Relaxed crystal structures

NaGaGeAs2 (R3m), relaxed in r2SCAN+rVV10:
{"group": "R3m", "cell": {"a": 3.877, "c": 26.281}, "sites": [["Na", "3a", 0, 0, 0], ["As", "3a", 0, 0, 0.7428], ["Ga", "3a", 0, 0, 0.4445], ["Ge", "3a", 0, 0, 0.5383], ["As", "3a", 0, 0, 0.2482]]}

SrAl2Ge2As2 (R-3m), relaxed in r2SCAN+rVV10:
{"group": "R-3m", "cell": {"a": 4.02, "c": 35.713}, "sites": [["Sr", "3a", 0, 0, 0], ["As", "6c", 0, 0, 0.3918], ["Al", "6c", 0, 0, 0.753], ["Ge", "6c", 0, 0, 0.8217]]}

KGaGeAs2 (R3m), relaxed in r2SCAN+rVV10:
{"group": "R3m", "cell": {"a": 3.932, "c": 28.007}, "sites": [["K", "3a", 0, 0, 0], ["As", "3a", 0, 0, 0.7514], ["Ga", "3a", 0, 0, 0.4493], ["Ge", "3a", 0, 0, 0.5374], ["As", "3a", 0, 0, 0.2438]]}

NaGaGeSi2As2 (R3m), relaxed in r2SCAN+rVV10:
{"group": "R3m", "cell": {"a": 3.871, "c": 35.706}, "sites": [["Na", "3a", 0, 0, 0], ["As", "3a", 0, 0, 0.3865], ["Ga", "3a", 0, 0, 0.7466], ["Si", "3a", 0, 0, 0.8148], ["Si", "3a", 0, 0, 0.1689], ["Ge", "3a", 0, 0, 0.2359], ["As", "3a", 0, 0, 0.6004]]}

LiGaGeSi4As2 (R3m), relaxed in r2SCAN+rVV10:
{"group": "R3m", "cell": {"a": 3.851, "c": 44.482}, "sites": [["Li", "3a", 0, 0, 0], ["As", "3a", 0, 0, 0.3635], ["Ga", "3a", 0, 0, 0.7201], ["Si", "3a", 0, 0, 0.7744], ["Si", "3a", 0, 0, 0.1251], ["Si", "3a", 0, 0, 0.1782], ["Si", "3a", 0, 0, 0.5288], ["Ge", "3a", 0, 0, 0.5825], ["As", "3a", 0, 0, 0.9403]]}

LiGaGeSi4As2 (P3m1), relaxed in r2SCAN+rVV10:
{"group": "P3m1", "cell": {"a": 3.843, "c": 14.576}, "sites": [["Li", "1a", 0, 0, 0], ["As", "1b", "1/3", "2/3", 0.0942], ["Ga", "1c", "2/3", "1/3", 0.1653], ["Si", "1c", "2/3", "1/3", 0.3309], ["Si", "1a", 0, 0, 0.3841], ["Si", "1a", 0, 0, 0.5463], ["Si", "1b", "1/3", "2/3", 0.599], ["Ge", "1b", "1/3", "2/3", 0.763], ["As", "1c", "2/3", "1/3", 0.8399]]}

NaGaGeSi2As2 (R3m), relaxed in r2SCAN+rVV10:
{"group": "R3m", "cell": {"a": 3.873, "c": 37.272}, "sites": [["Na", "3a", 0, 0, 0], ["As", "3a", 0, 0, 0.716], ["Ga", "3a", 0, 0, 0.4087], ["Si", "3a", 0, 0, 0.4738], ["Si", "3a", 0, 0, 0.1605], ["Ge", "3a", 0, 0, 0.2247], ["As", "3a", 0, 0, 0.9206]]}

LiGaGe2Si5As2 (P3m1), relaxed in r2SCAN+rVV10:
{"group": "P3m1", "cell": {"a": 3.864, "c": 17.992}, "sites": [["Li", "1a", 0, 0, 0], ["As", "1b", "1/3", "2/3", 0.0728], ["Ga", "1c", "2/3", "1/3", 0.1305], ["Ge", "1c", "2/3", "1/3", 0.2664], ["Si", "1a", 0, 0, 0.3118], ["Si", "1a", 0, 0, 0.4426], ["Si", "1b", "1/3", "2/3", 0.4855], ["Si", "1b", "1/3", "2/3", 0.6167], ["Si", "1c", "2/3", "1/3", 0.6592], ["Ge", "1c", "2/3", "1/3", 0.792], ["As", "1a", 0, 0, 0.8521]]}

LiGaGe2Si5As2 (P31m), relaxed in r2SCAN+rVV10:
{"group": "P31m", "cell": {"a": 6.683, "c": 18.13}, "sites": [["Li", "3c", 0.331, 0, 0], ["As", "3c", 0.6731, 0, 0.0864], ["Ga", "2b", "1/3", "2/3", 0.1448], ["Ge", "1a", 0, 0, 0.1463], ["Ge", "2b", "1/3", "2/3", 0.2787], ["Ge", "1a", 0, 0, 0.282], ["Si", "3c", 0.3361, 0, 0.3248], ["Si", "3c", 0.3324, 0, 0.4545], ["Si", "3c", 0.6656, 0, 0.4973], ["Si", "3c", 0.6682, 0, 0.6274], ["Si", "2b", "1/3", "2/3", 0.6695], ["Si", "1a", 0, 0, 0.6706], ["Ge", "2b", "1/3", "2/3", 0.8021], ["Ga", "1a", 0, 0, 0.802], ["As", "3c", 0.3374, 0, 0.8589]]}

LiGaGe2Si5As2 (Cm), relaxed in r2SCAN+rVV10:
{"group": "Cm", "cell": {"a": 6.674, "b": 11.548, "c": 17.881, "beta": 97.3}, "sites": [["Li", "2a", 0.6667, 0, 0], ["Li", "4b", 0.6108, 0.3282, 0.0018], ["As", "2a", 0.3148, 0, 0.0925], ["As", "4b", 0.3258, 0.3362, 0.0967], ["Ge", "2a", 0.0127, 0, 0.156], ["Ga", "4b", 0.0077, 0.3351, 0.154], ["Ge", "2a", 0.0571, 0, 0.2947], ["Ge", "4b", 0.0551, 0.3336, 0.291], ["Si", "2a", 0.7356, 0, 0.3385], ["Si", "4b", 0.7396, 0.3317, 0.3385], ["Si", "2a", 0.7841, 0, 0.471], ["Si", "4b", 0.7831, 0.3335, 0.471], ["Si", "2a", 0.4656, 0, 0.5148], ["Si", "4b", 0.4649, 0.3332, 0.5151], ["Si", "2a", 0.5079, 0, 0.6478], ["Si", "4b", 0.5117, 0.3347, 0.648], ["Si", "2a", 0.1932, 0, 0.694], ["Si", "4b", 0.1914, 0.3332, 0.6902], ["Ga", "2a", 0.2402, 0, 0.8288], ["Ge", "4b", 0.2369, 0.3329, 0.8253], ["As", "2a", 0.9167, 0, 0.8862], ["As", "4b", 0.9301, 0.3287, 0.8878]]}

LiGaGe2Si5As2 (P21/m), relaxed in r2SCAN+rVV10:
{"group": "P2_1/m", "cell": {"a": 6.668, "b": 3.85, "c": 17.84, "beta": 96.92}, "sites": [["Li", "2e", 0.2633, 0.25, 0.007], ["As", "2e", 0.9593, 0.25, 0.1046], ["As", "2e", 0.5496, 0.25, 0.8979], ["Ga", "2e", 0.6369, 0.25, 0.1619], ["Ge", "2e", 0.8545, 0.25, 0.8346], ["Ge", "2e", 0.6856, 0.25, 0.2983], ["Si", "2e", 0.8143, 0.25, 0.6981], ["Si", "2e", 0.3662, 0.25, 0.3452], ["Si", "2e", 0.1326, 0.25, 0.6551], ["Si", "2e", 0.4081, 0.25, 0.4785], ["Si", "2e", 0.0889, 0.25, 0.5226]]}

LiGaGe2Si5As2 (P1), relaxed in r2SCAN+rVV10:
{"group": "P1", "cell": {"a": 6.682, "b": 6.68, "c": 18.054, "alpha": 90.18, "beta": 90.36, "gamma": 60.01}, "sites": [["Li", "1a", 0, 0, 0], ["Li", "1a", 0.3281, 0.3352, 1.0001], ["Li", "1a", 0.6636, 0.6638, 1.0003], ["Ga", "1a", 0.3337, 0.6652, 0.1456], ["Ga", "1a", 0.6766, 0.9994, 0.8062], ["Ga", "1a", 1.0006, 0.3336, 0.1432], ["Ge", "1a", 0.0128, 0.6588, 0.4982], ["Ge", "1a", 0.6662, 0.6743, 0.4516], ["Ge", "1a", 0.6675, 0.3358, 0.4983], ["Ge", "1a", 0.6741, 0.9994, 0.6729], ["Ge", "1a", 1.0026, 0.3334, 0.2768], ["Ge", "1a", 1.007, 0.9995, 0.4515], ["Si", "1a", 0.0112, 0.6622, 0.6305], ["Si", "1a", 0.3363, 1.0007, 0.6287], ["Si", "1a", 0.3359, 1.0046, 0.4982], ["Si", "1a", 0.3435, 0.6674, 0.8041], ["Si", "1a", 0.341, 0.6675, 0.6736], ["Si", "1a", 0.3357, 0.6649, 0.2778], ["Si", "1a", 0.3409, 0.3262, 0.4518], ["Si", "1a", 0.341, 0.3314, 0.3212], ["Si", "1a", 0.6652, 0.6713, 0.3192], ["Si", "1a", 0.6734, 0.3368, 0.6306], ["Si", "1a", 0.6686, 1.0002, 0.2748], ["Si", "1a", 0.6668, 1.0002, 0.1433], ["Si", "1a", 1.0103, 0.3328, 0.8042], ["Si", "1a", 1.008, 0.3326, 0.6738], ["Si", "1a", 1.0029, 0.9957, 0.3192], ["As", "1a", 0.0253, 0.9999, 0.8587], ["As", "1a", 0.33, 0.348, 0.8585], ["As", "1a", 0.347, 0.9976, 0.0868], ["As", "1a", 0.665, 0.3204, 0.0864], ["As", "1a", 0.6781, 0.6516, 0.8588], ["As", "1a", 0.9865, 0.6812, 0.0863]]}
